Relaxed structures: P213 RhSi(100) on P42/mnm ZnF2(100)

2 cells of RhSi(100) on 3 of ZnF2(100), with [010] along [010]; the film is strained by +0.4% and +0.1% in the plane and +0.0% along its normal. The learned potential PET-MAD placed the film on the substrate, for up to three pairs of terminations. DFT then relaxed up to 6 Å on each side of the interface, with the rest of the substrate held and the rest of the film rigid, and the same atoms of each slab alone.

The strained slab of P213 RhSi(100) alone (20 Rh and 20 Si atoms), relaxed in r2SCAN+rVV10:
40
Lattice="0 4.683 0 -9.3961 0 0 0 0 23.04" pbc="T T F"
Rh -6.679 4.198 6.538
Rh -1.98 4.198 6.538
Si -5.893 1.786 6.58
Si -1.195 1.786 6.58
Si -9.035 4.233 7.182
Si -4.337 4.233 7.182
Rh -8.231 1.867 7.327
Rh -3.533 1.867 7.328
Si -6.741 0.399 8.759
Si -2.043 0.399 8.759
Rh -5.838 2.747 8.789
Rh -1.139 2.747 8.789
Rh -9.111 0.412 9.636
Rh -4.413 0.412 9.636
Si -8.215 2.747 9.606
Si -3.517 2.747 9.606
Si -5.869 1.882 11.1
Si -1.171 1.881 11.1
Rh -6.757 4.218 11.079
Rh -2.059 4.218 11.079
Si -9.084 4.219 11.937
Si -4.386 4.219 11.937
Rh -8.193 1.88 11.955
Rh -3.495 1.88 11.955
Si -6.731 0.414 13.42
Si -2.033 0.414 13.42
Rh -5.853 2.752 13.386
Rh -1.155 2.752 13.386
Rh -9.101 0.402 14.217
Rh -4.402 0.402 14.217
Si -8.219 2.76 14.27
Si -3.521 2.76 14.27
Rh -6.716 4.229 15.688
Rh -2.018 4.229 15.688
Si -5.895 1.91 15.823
Si -1.197 1.91 15.823
Rh -8.27 1.863 16.462
Rh -3.571 1.863 16.462
Si -9.068 4.152 16.481
Si -4.37 4.152 16.481
